Relaxed structures from a DFT study of these cases:
- the reaction Hf(NMe2)4 → Hf(NMe2)3* + NMe2* (Hf(NMe2)4 = tetrakis(dimethylamido)hafnium) at a full inhibitor layer of acetic acid (bound by AcOH → C2H3O2* + ½ H2; 6.7 per nm²), less one molecule per cell, on bare Cu(111)
- the reaction [C2H3O2]* + Hf(NMe2)4 → NMe2* + [C2H3O2]Hf(NMe2)3* (Hf(NMe2)4 = tetrakis(dimethylamido)hafnium) at a full inhibitor layer of acetic acid (bound by AcOH → C2H3O2* + ½ H2; 6.7 per nm²), less one molecule per cell, on bare Cu(111)
- the reaction Hf(NMe2)4 → C8H23HfN4* + H* (by C-H scission; Hf(NMe2)4 = tetrakis(dimethylamido)hafnium) at a full inhibitor layer of acetic acid (bound by AcOH → C2H3O2* + ½ H2; 6.7 per nm²), less one molecule per cell, on bare Cu(111)
- the reaction Hf(NMe2)4 → C8H23HfN4* + H* (by C-H scission; Hf(NMe2)4 = tetrakis(dimethylamido)hafnium) at a full inhibitor layer of acetic acid (bound by AcOH → C2H3O2* + ½ H2; 6.7 per nm²) on bare Cu(111)
- tetrakis(dimethylamido)hafnium adsorbed on a full inhibitor layer of acetic acid (bound by AcOH → C2H3O2* + ½ H2; 6.7 per nm²) on bare Cu(111)
- tetrakis(dimethylamido)hafnium adsorbed on a full inhibitor layer of acetic acid (bound by AcOH → C2H3O2* + ½ H2; 6.7 per nm²), less one molecule per cell, on bare Cu(111)
- the reaction [C2H3O2]* + Hf(NMe2)4 → NMe2* + [C2H3O2]Hf(NMe2)3* (Hf(NMe2)4 = tetrakis(dimethylamido)hafnium) at a full inhibitor layer of acetic acid (bound by AcOH → C2H3O2* + ½ H2; 6.7 per nm²) on bare Cu(111)

They can include metastable forms and reference structures, such as a clean host or a free molecule. Learned potentials proposed many of the starting structures, and made any amorphous part.

A slab (C26Cu108H51HfN4O18), relaxed in r2SCAN+rVV10 with the first 54 atoms held:
208
Lattice="13.0813 0 0 -6.5407 11.3288 0 0 0 30" pbc="T T F"
Cu 2.907 0 6
Cu 7.267 0 6
Cu 11.628 0 6
Cu 0.727 1.259 6
Cu 5.087 1.259 6
Cu 9.448 1.259 6
Cu -1.454 2.518 6
Cu 2.907 2.518 6
Cu 7.267 2.518 6
Cu 0.727 3.776 6
Cu 5.087 3.776 6
Cu 9.448 3.776 6
Cu -1.454 5.035 6
Cu 2.907 5.035 6
Cu 7.267 5.035 6
Cu -3.634 6.294 6
Cu 0.727 6.294 6
Cu 5.087 6.294 6
Cu -1.454 7.553 6
Cu 2.907 7.553 6
Cu 7.267 7.553 6
Cu -3.634 8.811 6
Cu 0.727 8.811 6
Cu 5.087 8.811 6
Cu -5.814 10.07 6
Cu -1.453 10.07 6
Cu 2.907 10.07 6
Cu 1.454 0 8.056
Cu 5.814 0 8.056
Cu 10.174 0 8.056
Cu -0.727 1.259 8.056
Cu 3.634 1.259 8.056
Cu 7.994 1.259 8.056
Cu 1.454 2.518 8.056
Cu 5.814 2.518 8.056
Cu 10.174 2.518 8.056
Cu -0.727 3.776 8.056
Cu 3.634 3.776 8.056
Cu 7.994 3.776 8.056
Cu -2.907 5.035 8.056
Cu 1.454 5.035 8.056
Cu 5.814 5.035 8.056
Cu -0.727 6.294 8.056
Cu 3.634 6.294 8.056
Cu 7.994 6.294 8.056
Cu -2.907 7.553 8.056
Cu 1.454 7.553 8.056
Cu 5.814 7.553 8.056
Cu -5.087 8.811 8.056
Cu -0.727 8.811 8.056
Cu 3.634 8.811 8.056
Cu -2.907 10.07 8.056
Cu 1.454 10.07 8.056
Cu 5.814 10.07 8.056
Cu 6.508 1.24 10.066
Cu 10.896 1.243 10.052
Cu 0.011 2.499 10.137
Cu 8.742 2.5 10.088
Cu 2.164 3.745 10.091
Cu 6.539 3.747 10.075
Cu 10.887 3.768 10.143
Cu -0.02 5.005 10.128
Cu 4.367 5.021 10.083
Cu 8.696 4.994 10.105
Cu -2.184 6.276 10.075
Cu 2.158 6.298 10.095
Cu 6.52 6.288 10.134
Cu -0.012 7.535 10.052
Cu 8.694 7.556 10.091
Cu -2.208 8.803 10.129
Cu 2.194 8.801 10.086
Cu 4.354 10.044 10.126
Cu -0.031 10.053 10.053
Cu -6.522 11.309 10.14
Cu -2.206 11.316 10.137
Cu 2.194 11.314 10.099
Cu 2.182 1.253 10.153
Cu 4.347 2.499 10.15
Cu 4.349 7.537 10.158
Cu 6.532 8.795 10.168
Cu -4.377 10.051 10.176
Cu 7.288 2.448 12.026
Cu 2.897 5.049 12.012
Cu 9.439 6.247 12.017
Cu 0.713 8.811 12.005
Cu 0.708 11.276 12.02
Cu 11.603 0.014 12.094
Cu 9.49 1.238 12.146
Cu 11.62 2.489 12.119
Cu 5.127 3.766 12.106
Cu 7.265 4.981 12.123
Cu 0.704 6.293 12.1
Cu -1.454 7.52 12.069
Cu -1.432 10.043 12.141
Cu 0.734 1.265 12.195
Cu 5.107 1.251 12.186
Cu 2.934 2.572 12.198
Cu 0.705 3.792 12.186
Cu 9.43 3.776 12.233
Cu -1.516 4.989 12.198
Cu 5.02 6.292 12.19
Cu 2.838 7.539 12.184
Cu 7.272 7.479 12.184
Cu -3.627 8.758 12.193
Cu 5.051 8.818 12.184
Cu 7.228 10.041 12.245
Cu 2.858 10.056 12.176
Cu -3.636 11.312 12.175
H 10.955 1.249 13.096
O 8.165 1.625 13.751
O -0.356 7.147 13.787
O 6.243 4.209 13.863
O 2.822 0.068 14.132
O 3.098 3.248 14.121
O 1.09 4.258 14.118
O 7.701 7.047 14.119
O 2.465 7.707 14.133
O -3.458 8.215 14.116
O 2.451 9.96 14.14
O -1.013 10.178 14.057
O 5.375 1.094 14.156
O 0.939 1.282 14.17
O -1.621 5.358 14.222
O 4.933 5.994 14.194
O 5.06 8.87 14.161
O 9.18 3.533 14.331
O 7.069 9.844 14.262
C 8.525 2.509 14.604
C 5.648 5.063 14.611
C -0.91 6.319 14.587
C 1.898 0.667 14.724
C 2.183 3.931 14.659
C 8.76 7.481 14.661
C 2.414 8.826 14.701
C -1.099 11.279 14.672
H 12.086 0.663 14.763
C 6.082 9.259 14.776
C 11.315 0.641 15.528
H -0.24 2.626 15.468
H -1.743 3.554 15.556
H 4.115 11.11 15.606
H 2.771 5.487 15.943
H 6.981 2.206 15.995
C 8.072 2.209 16.006
H 9.505 6.027 15.965
C -0.65 6.571 16.044
C -1.108 2.842 16.094
C 2.426 4.454 16.053
C 5.859 4.89 16.09
C -4.044 7.01 16.066
C 1.957 0.696 16.228
H 0.427 6.511 16.203
C 2.249 8.821 16.203
C -1.086 11.168 16.177
H 8.382 1.19 16.261
H 6.931 4.942 16.287
H -0.966 7.589 16.28
C 6.105 8.975 16.262
N 11.198 1.624 16.364
H 5.513 3.898 16.383
H 6.063 7.892 16.385
H 1.182 8.732 16.422
H 2.699 1.443 16.525
H -1.788 10.39 16.477
H -0.086 10.858 16.486
H 3.195 3.877 16.563
H 1.501 4.456 16.629
H 8.113 6.896 16.629
H -3.359 7.683 16.578
H 2.764 7.964 16.637
H 2.61 9.752 16.644
H -4.258 11.056 16.604
H 5.201 0.785 16.654
H 0.992 0.968 16.651
H 8.431 2.947 16.723
H 5.328 5.653 16.656
H -1.166 5.855 16.68
H 5.211 9.384 16.739
H 7.003 9.371 16.733
H -0.777 3.29 17.039
H 10.127 4.525 17.528
H 8.545 4.923 18.197
Hf 10.405 1.623 18.386
H 0.918 10.536 18.437
H 6.14 11.106 18.379
C 9.553 4.57 18.458
H 7.544 0.967 18.563
N 2.833 11.294 18.911
C 7.923 0.033 18.989
H 0.951 0.739 18.969
H 2.902 9.186 18.975
N 9.508 3.275 19.104
H -3.066 5.334 19.1
C -0.064 0.403 19.213
N 12.125 1.529 19.421
H 4.411 9.995 19.418
C 3.325 10.059 19.49
H 1.034 11.302 20.031
H 7.64 3.566 20.052
H 6.539 11.093 20.106
H 0.525 2.833 20.165
C 8.674 3.278 20.289
C -0.456 2.423 20.445
H -1.145 3.254 20.593
H 3.051 9.979 20.553
H 8.652 2.288 20.752
H 9.052 3.987 21.039
H -0.329 1.902 21.405

A slab (C26Cu108H51HfN4O18), relaxed in r2SCAN+rVV10 with the first 54 atoms held:
208
Lattice="13.0813 0 0 -6.5407 11.3288 0 0 0 30" pbc="T T F"
Cu 2.907 0 6
Cu 7.267 0 6
Cu 11.628 0 6
Cu 0.727 1.259 6
Cu 5.087 1.259 6
Cu 9.448 1.259 6
Cu -1.454 2.518 6
Cu 2.907 2.518 6
Cu 7.267 2.518 6
Cu 0.727 3.776 6
Cu 5.087 3.776 6
Cu 9.448 3.776 6
Cu -1.454 5.035 6
Cu 2.907 5.035 6
Cu 7.267 5.035 6
Cu -3.634 6.294 6
Cu 0.727 6.294 6
Cu 5.087 6.294 6
Cu -1.454 7.553 6
Cu 2.907 7.553 6
Cu 7.267 7.553 6
Cu -3.634 8.811 6
Cu 0.727 8.811 6
Cu 5.087 8.811 6
Cu -5.814 10.07 6
Cu -1.453 10.07 6
Cu 2.907 10.07 6
Cu 1.454 0 8.056
Cu 5.814 0 8.056
Cu 10.174 0 8.056
Cu -0.727 1.259 8.056
Cu 3.634 1.259 8.056
Cu 7.994 1.259 8.056
Cu 1.454 2.518 8.056
Cu 5.814 2.518 8.056
Cu 10.174 2.518 8.056
Cu -0.727 3.776 8.056
Cu 3.634 3.776 8.056
Cu 7.994 3.776 8.056
Cu -2.907 5.035 8.056
Cu 1.454 5.035 8.056
Cu 5.814 5.035 8.056
Cu -0.727 6.294 8.056
Cu 3.634 6.294 8.056
Cu 7.994 6.294 8.056
Cu -2.907 7.553 8.056
Cu 1.454 7.553 8.056
Cu 5.814 7.553 8.056
Cu -5.087 8.811 8.056
Cu -0.727 8.811 8.056
Cu 3.634 8.811 8.056
Cu -2.907 10.07 8.056
Cu 1.454 10.07 8.056
Cu 5.814 10.07 8.056
Cu 6.508 1.24 10.066
Cu 10.896 1.242 10.051
Cu 0.011 2.498 10.134
Cu 4.347 2.498 10.149
Cu 8.742 2.499 10.087
Cu 2.165 3.744 10.09
Cu 6.539 3.746 10.075
Cu 10.888 3.769 10.14
Cu -0.018 5.004 10.125
Cu 4.368 5.021 10.082
Cu 8.695 4.995 10.101
Cu -2.183 6.276 10.073
Cu 2.159 6.298 10.093
Cu 6.52 6.287 10.134
Cu -0.012 7.536 10.05
Cu 8.693 7.558 10.092
Cu -2.211 8.804 10.131
Cu 2.193 8.801 10.087
Cu 4.353 10.042 10.128
Cu -0.034 10.052 10.053
Cu -6.523 11.307 10.139
Cu -2.208 11.315 10.14
Cu 2.194 11.313 10.098
Cu 2.181 1.251 10.154
Cu 4.35 7.537 10.159
Cu 6.531 8.795 10.17
Cu -4.377 10.051 10.181
Cu 7.29 2.445 12.027
Cu 2.897 5.048 12.01
Cu 9.442 6.248 12.011
Cu 0.711 8.813 12.007
Cu 0.708 11.275 12.015
Cu 11.602 0.011 12.094
Cu 9.488 1.237 12.145
Cu 11.619 2.489 12.113
Cu 5.127 3.764 12.104
Cu 7.264 4.98 12.122
Cu 0.706 6.294 12.095
Cu -1.454 7.522 12.065
Cu -1.436 10.042 12.147
Cu 5.107 1.249 12.186
Cu 0.73 1.262 12.192
Cu 2.934 2.571 12.198
Cu 0.707 3.79 12.182
Cu 9.432 3.779 12.218
Cu -1.512 4.991 12.195
Cu 5.019 6.29 12.19
Cu 2.838 7.539 12.181
Cu 7.27 7.477 12.185
Cu -3.63 8.754 12.207
Cu 5.051 8.818 12.19
Cu 7.229 10.038 12.248
Cu 2.857 10.056 12.182
Cu -3.639 11.31 12.183
H 10.958 1.249 13.085
O 8.169 1.647 13.763
O -0.344 7.157 13.777
O 6.238 4.206 13.865
O 2.811 0.091 14.141
O 3.092 3.232 14.128
O 1.093 4.259 14.115
O 7.69 7.013 14.119
O 2.477 7.704 14.132
O -3.457 8.16 14.128
O -1.037 10.178 14.069
O 5.381 1.097 14.154
O 0.91 1.276 14.168
O -1.601 5.363 14.217
O 4.922 5.986 14.194
O 5.071 8.865 14.172
O 2.467 9.957 14.154
O 9.191 3.564 14.3
O 7.086 9.83 14.265
C 8.543 2.541 14.596
C 5.635 5.054 14.611
C -0.896 6.328 14.579
C 1.885 0.694 14.726
C 2.181 3.923 14.661
C 8.762 7.414 14.66
C 2.441 8.821 14.707
C -1.1 11.284 14.676
H 11.998 0.655 14.793
C 6.103 9.241 14.781
H -0.392 2.67 15.27
C 11.312 0.643 15.635
H -1.832 3.613 15.689
H 4.147 11.098 15.802
H 2.796 5.469 15.944
H 9.48 5.887 15.903
H 7.034 2.286 16.038
C 8.124 2.264 16.013
C -0.633 6.585 16.034
C 9.054 6.886 16.043
C -1.117 2.872 16.06
C 2.423 4.446 16.056
C 5.83 4.872 16.092
C 1.964 0.758 16.229
H 0.443 6.509 16.193
C 2.312 8.801 16.213
C -1.071 11.183 16.181
H 8.425 1.242 16.263
H 6.9 4.912 16.302
H -0.933 7.609 16.265
C 6.144 8.932 16.262
N 11.235 1.654 16.436
H 5.471 3.881 16.375
H 6.104 7.846 16.364
H 2.829 1.367 16.499
H 1.252 8.703 16.459
H -1.828 10.463 16.497
H -0.094 10.797 16.477
H 3.168 3.851 16.577
H 1.491 4.477 16.62
H 8.139 6.793 16.626
H -3.306 7.517 16.559
H 2.843 7.942 16.625
H -4.419 11.083 16.626
H 5.295 0.819 16.655
H 1.063 1.198 16.653
H 8.533 2.999 16.709
H 5.3 5.635 16.658
H -1.162 5.879 16.67
H 7.049 9.318 16.728
H 2.681 9.728 16.653
H 5.257 9.331 16.761
H -0.594 3.273 16.934
H 9.869 5.253 18.141
H 1.075 10.447 18.348
H 7.594 0.879 18.363
H 6.174 11.143 18.434
Hf 10.478 1.666 18.49
H -1.729 4.377 18.537
H 7.669 4.236 18.768
C 7.976 0.001 18.889
C 10.335 4.593 18.883
N 9.429 0.011 18.962
H 1.014 0.769 18.963
H 3.071 9.238 19.022
N 9.573 3.367 19.067
C 0.008 0.439 19.253
N -0.868 1.572 19.496
C 8.223 3.643 19.51
C 3.378 10.126 19.59
H 7.673 2.717 19.683
H 4.466 10.127 19.652
H -2.656 5.151 19.825
H 0.987 11.313 19.893
H 6.646 11.132 20.144
H 0.647 2.89 20.154
C -0.316 2.475 20.485
H 8.226 4.211 20.45
H 2.982 10.02 20.609
H -1 3.302 20.676
H -0.139 1.957 21.438

A slab (C26Cu108H51HfN4O18), relaxed in r2SCAN+rVV10 with the first 54 atoms held:
208
Lattice="13.0813 0 0 -6.5407 11.3288 0 0 0 30" pbc="T T F"
Cu 2.907 0 6
Cu 7.267 0 6
Cu 11.628 0 6
Cu 0.727 1.259 6
Cu 5.087 1.259 6
Cu 9.448 1.259 6
Cu -1.454 2.518 6
Cu 2.907 2.518 6
Cu 7.267 2.518 6
Cu 0.727 3.776 6
Cu 5.087 3.776 6
Cu 9.448 3.776 6
Cu -1.454 5.035 6
Cu 2.907 5.035 6
Cu 7.267 5.035 6
Cu -3.634 6.294 6
Cu 0.727 6.294 6
Cu 5.087 6.294 6
Cu -1.454 7.553 6
Cu 2.907 7.553 6
Cu 7.267 7.553 6
Cu -3.634 8.811 6
Cu 0.727 8.811 6
Cu 5.087 8.811 6
Cu -5.814 10.07 6
Cu -1.453 10.07 6
Cu 2.907 10.07 6
Cu 1.454 0 8.056
Cu 5.814 0 8.056
Cu 10.174 0 8.056
Cu -0.727 1.259 8.056
Cu 3.634 1.259 8.056
Cu 7.994 1.259 8.056
Cu 1.454 2.518 8.056
Cu 5.814 2.518 8.056
Cu 10.174 2.518 8.056
Cu -0.727 3.776 8.056
Cu 3.634 3.776 8.056
Cu 7.994 3.776 8.056
Cu -2.907 5.035 8.056
Cu 1.454 5.035 8.056
Cu 5.814 5.035 8.056
Cu -0.727 6.294 8.056
Cu 3.634 6.294 8.056
Cu 7.994 6.294 8.056
Cu -2.907 7.553 8.056
Cu 1.454 7.553 8.056
Cu 5.814 7.553 8.056
Cu -5.087 8.811 8.056
Cu -0.727 8.811 8.056
Cu 3.634 8.811 8.056
Cu -2.907 10.07 8.056
Cu 1.454 10.07 8.056
Cu 5.814 10.07 8.056
Cu 8.725 0.019 10.063
Cu 6.509 1.246 10.069
Cu 10.904 1.275 10.111
Cu 4.333 2.505 10.149
Cu 8.744 2.493 10.113
Cu -2.156 3.752 10.111
Cu 2.15 3.758 10.128
Cu 6.526 3.753 10.078
Cu -0.022 5.017 10.141
Cu 4.339 5.002 10.076
Cu 8.737 5.022 10.1
Cu 2.147 6.258 10.087
Cu 6.522 6.259 10.1
Cu -0.019 7.529 10.15
Cu 4.359 7.55 10.064
Cu 8.696 7.522 10.101
Cu -2.185 8.799 10.104
Cu 2.15 8.807 10.052
Cu 6.542 8.787 10.139
Cu -0.022 10.031 10.099
Cu -4.387 10.074 10.128
Cu 4.372 10.056 10.059
Cu -6.524 11.313 10.134
Cu -2.205 11.311 10.142
Cu 2.173 1.258 10.164
Cu -0.017 2.476 10.151
Cu -2.192 6.287 10.161
Cu 2.867 7.57 11.996
Cu 2.897 10.082 12.018
Cu 0.731 11.306 12.016
Cu 5.073 11.313 12.041
Cu 7.298 2.482 12.081
Cu 0.661 3.733 12.117
Cu 9.463 3.749 12.103
Cu 5.13 3.774 12.12
Cu 2.907 5.045 12.12
Cu 7.291 4.954 12.106
Cu 5.023 6.295 12.057
Cu 7.202 7.46 12.148
Cu -3.674 8.791 12.052
Cu 5.001 8.802 12.122
Cu 0.726 1.184 12.205
Cu 9.456 1.192 12.196
Cu 5.08 1.26 12.151
Cu 2.9 2.551 12.213
Cu -1.474 5.034 12.16
Cu 0.716 6.269 12.198
Cu 9.4 6.292 12.172
Cu -1.482 7.575 12.194
Cu 0.769 8.816 12.162
Cu 7.214 9.968 12.249
Cu -1.427 10.077 12.152
Cu -3.623 11.293 12.197
O -2.283 4.189 13.848
O 6.185 1.531 13.933
O 4.03 5.91 13.888
H 11.63 1.959 14.01
N 9.769 0.962 14.11
Cu 8.69 2.606 14.061
O 2.741 3.155 14.139
O 0.568 3.699 14.058
O 5.42 4.172 14.063
O 9.192 6.413 14.142
O 6.998 6.819 14.086
O -1.598 7.924 14.139
O 1.323 8.625 14.074
O 4.828 8.852 14.081
O -1.194 10.124 14.123
O 0.876 0.994 14.179
O 1.083 6.399 14.165
O 6.928 9.616 14.25
O -3.716 11.22 14.163
H 11.741 0.223 14.344
C 11.15 1.132 14.53
C 4.781 5.132 14.558
H 1.543 11.121 14.631
C 1.816 0.375 14.743
C 1.64 3.485 14.674
C 8.095 6.673 14.697
C 1.349 7.516 14.679
C -1.43 9.039 14.709
C 5.833 9.238 14.741
H 3.088 10.276 14.774
C 2.593 11.246 14.903
C 6.191 1.911 15.119
C -2.487 4.385 15.072
H -1.667 6.29 15.29
H 4.194 2.361 15.473
H 11.214 1.33 15.613
O 7.272 2.431 15.622
O 9.644 3.757 15.68
H -0.586 4.991 15.726
C -1.618 5.331 15.813
H 4.646 0.719 15.86
C 4.973 1.756 15.948
H 9.197 0.167 15.981
C 4.909 5.368 16.032
C 1.748 7.537 16.133
C 1.756 0.214 16.24
C 1.614 3.66 16.169
H 4.946 6.438 16.229
C 8.127 6.844 16.191
H 2.682 6.984 16.231
C -1.509 9.067 16.213
C 5.642 9.334 16.233
H 1.547 4.729 16.381
H 5.804 4.88 16.409
H -4.295 7.685 16.419
H 5.196 10.312 16.435
H 4.036 4.951 16.54
H 1.892 8.558 16.484
H -2.163 9.881 16.526
H -4.504 10.523 16.5
H 0.76 0.436 16.616
H 0.728 3.177 16.578
H 2.508 3.256 16.64
H 7.137 7.037 16.593
H -1.868 8.12 16.611
H 4.938 8.58 16.583
H -0.516 9.271 16.614
H 2.472 0.891 16.71
H 8.546 5.951 16.656
H 0.99 7.035 16.737
H 6.952 0.028 16.801
H 6.584 9.273 16.771
H -1.923 5.442 16.852
H 5.14 2.045 16.984
Hf 8.565 2.725 17.337
H -1.505 3.428 17.392
H -0.743 1.839 17.481
C 6.87 0.12 17.885
N 10.299 1.878 18.032
C 11.602 2.502 17.963
H -0.73 11.315 18.153
H 0.873 10.596 18.33
H 4.645 11.31 18.304
N 7.388 1.382 18.355
H 6.169 4.087 18.535
N 8.257 4.325 18.539
H 6.711 5.773 18.643
H 9.476 0.081 18.756
C 10.417 0.627 18.755
H 10.283 4.736 18.919
H -1.088 2.733 18.967
C 6.936 4.742 18.956
H 9.228 6.16 18.958
C 9.29 5.089 19.204
H 10.721 0.794 19.8
C 7.238 1.461 19.798
H 6.178 1.433 20.092
H 6.836 4.704 20.052
H 7.68 2.379 20.187
H 7.731 0.613 20.299
H 9.209 5.001 20.298

A slab (C26Cu108H51HfN4O18), relaxed in r2SCAN+rVV10 with the first 54 atoms held:
208
Lattice="13.0813 0 0 -6.5407 11.3288 0 0 0 30" pbc="T T F"
Cu 2.907 0 6
Cu 7.267 0 6
Cu 11.628 0 6
Cu 0.727 1.259 6
Cu 5.087 1.259 6
Cu 9.448 1.259 6
Cu -1.454 2.518 6
Cu 2.907 2.518 6
Cu 7.267 2.518 6
Cu 0.727 3.776 6
Cu 5.087 3.776 6
Cu 9.448 3.776 6
Cu -1.454 5.035 6
Cu 2.907 5.035 6
Cu 7.267 5.035 6
Cu -3.634 6.294 6
Cu 0.727 6.294 6
Cu 5.087 6.294 6
Cu -1.454 7.553 6
Cu 2.907 7.553 6
Cu 7.267 7.553 6
Cu -3.634 8.811 6
Cu 0.727 8.811 6
Cu 5.087 8.811 6
Cu -5.814 10.07 6
Cu -1.453 10.07 6
Cu 2.907 10.07 6
Cu 1.454 0 8.056
Cu 5.814 0 8.056
Cu 10.174 0 8.056
Cu -0.727 1.259 8.056
Cu 3.634 1.259 8.056
Cu 7.994 1.259 8.056
Cu 1.454 2.518 8.056
Cu 5.814 2.518 8.056
Cu 10.174 2.518 8.056
Cu -0.727 3.776 8.056
Cu 3.634 3.776 8.056
Cu 7.994 3.776 8.056
Cu -2.907 5.035 8.056
Cu 1.454 5.035 8.056
Cu 5.814 5.035 8.056
Cu -0.727 6.294 8.056
Cu 3.634 6.294 8.056
Cu 7.994 6.294 8.056
Cu -2.907 7.553 8.056
Cu 1.454 7.553 8.056
Cu 5.814 7.553 8.056
Cu -5.087 8.811 8.056
Cu -0.727 8.811 8.056
Cu 3.634 8.811 8.056
Cu -2.907 10.07 8.056
Cu 1.454 10.07 8.056
Cu 5.814 10.07 8.056
Cu 8.716 0.021 10.049
Cu 4.363 10.059 10.042
Cu -0.003 0.003 10.077
Cu 6.509 1.261 10.066
Cu 10.884 1.283 10.108
Cu -0.027 2.465 10.144
Cu 8.727 2.502 10.117
Cu 2.144 3.736 10.103
Cu 6.531 3.792 10.139
Cu 10.91 3.753 10.11
Cu -0.022 4.995 10.14
Cu 4.36 5.024 10.095
Cu 8.715 5.024 10.141
Cu 2.156 6.272 10.078
Cu -0.009 7.507 10.133
Cu 4.352 7.528 10.108
Cu 8.688 7.528 10.114
Cu -2.169 8.784 10.112
Cu 2.167 8.797 10.055
Cu 6.53 8.778 10.083
Cu -0.012 10.027 10.09
Cu -4.352 10.064 10.07
Cu -2.182 11.309 10.146
Cu 2.178 1.244 10.159
Cu 4.34 2.519 10.158
Cu -2.193 6.276 10.154
Cu 6.537 6.274 10.213
Cu 11.612 0.005 12.018
Cu 2.877 5.011 12.033
Cu 2.889 10.1 11.995
Cu 7.259 10.051 12.025
Cu 0.721 11.298 12.005
Cu 7.27 2.498 12.084
Cu 0.64 3.671 12.122
Cu 9.458 3.723 12.116
Cu 2.869 7.559 12.071
Cu -3.636 8.814 12.051
Cu 0.766 8.792 12.124
Cu 5.023 8.85 12.068
Cu 0.724 1.147 12.206
Cu 9.427 1.189 12.186
Cu 5.082 1.253 12.152
Cu 2.88 2.514 12.205
Cu 5.081 3.804 12.161
Cu -1.491 4.999 12.163
Cu 0.719 6.183 12.174
Cu 5.019 6.308 12.192
Cu 9.418 6.332 12.153
Cu -1.429 7.539 12.187
Cu 7.207 7.621 12.24
Cu -1.395 10.048 12.177
Cu -3.592 11.274 12.175
Cu 7.306 5.008 12.298
O 6.181 1.496 13.932
O -2.357 4.117 13.866
O 1.865 8.233 13.883
H 11.578 1.791 14.034
O 0.463 3.397 14.05
O 4.885 9.079 13.998
N 9.676 0.862 14.093
Cu 8.646 2.545 14.091
O 5.083 4.011 14.109
O -3.805 6.657 14.082
O -1.281 7.772 14.148
O -3.698 10.988 14.137
O 0.766 0.501 14.152
O 2.623 2.814 14.164
O 1.191 6.122 14.165
O 4.644 6.207 14.166
O 6.974 8.307 14.222
O -1.063 10 14.156
O 7.518 5.292 14.304
H 11.597 0.05 14.412
C 11.053 0.991 14.556
C 1.599 7.219 14.609
H 1.42 11.041 14.579
C 1.524 3.148 14.684
C 4.873 5.093 14.713
C 5.885 8.735 14.688
C -1.247 8.892 14.727
C -4.763 11.325 14.716
C 8.35 6.128 14.754
H 2.964 10.189 14.773
C 2.464 11.158 14.878
C 6.16 1.823 15.134
C 10.61 4.232 15.115
H -1.723 6.155 15.387
H 4.135 2.136 15.465
H 11.084 1.212 15.633
H -0.537 4.906 15.581
O 7.222 2.354 15.668
H 4.691 0.519 15.829
O 9.704 3.578 15.753
C -1.566 5.166 15.828
C 4.943 1.575 15.942
H 9.043 0.09 15.954
C 1.828 7.353 16.09
C 1.478 3.286 16.183
C 4.888 5.019 16.216
C 8.268 6.497 16.208
C -1.426 8.906 16.225
C 5.699 8.891 16.175
C -4.816 11.1 16.207
H 2.736 6.799 16.336
H 1.491 4.352 16.423
H 8.741 7.463 16.372
H 1.963 8.396 16.375
H 5.374 9.913 16.378
H -4.606 10.048 16.409
H 5.764 4.447 16.518
H 7.227 6.525 16.521
H 4.883 8.234 16.482
H -2.09 9.725 16.501
H 0.757 0.045 16.619
H 0.55 2.868 16.566
H 4.002 4.48 16.559
H 0.999 6.906 16.64
H -1.828 7.961 16.582
H 2.508 0.361 16.685
H 2.331 2.804 16.655
H 4.913 6.006 16.671
H 6.597 8.663 16.741
H -0.462 9.086 16.703
H 8.769 5.733 16.805
H -1.74 5.183 16.902
H 0.361 11.245 16.865
H 5.078 1.852 16.985
H -0.823 1.487 17.449
Hf 8.535 2.57 17.387
H -1.499 3.117 17.396
C 6.796 0.016 17.946
N 10.236 1.629 18.038
C 11.569 2.182 17.954
H 4.413 10.973 18.139
H -0.811 11.221 18.188
N 7.313 1.279 18.42
H 0.78 10.491 18.41
N 8.35 4.153 18.631
C 10.308 0.34 18.697
H 6.25 4.07 18.654
H 6.917 5.712 18.735
H 2.782 11.217 18.787
H -1.09 2.375 18.953
H 10.403 4.406 19.002
H 9.461 5.907 19.047
C 7.068 4.671 19.057
C 9.443 4.834 19.293
H 10.737 0.431 19.707
C 7.141 1.358 19.86
H 6.076 1.316 20.137
H 6.981 4.652 20.154
H 7.564 2.281 20.255
H 7.635 0.516 20.371
H 9.359 4.751 20.386
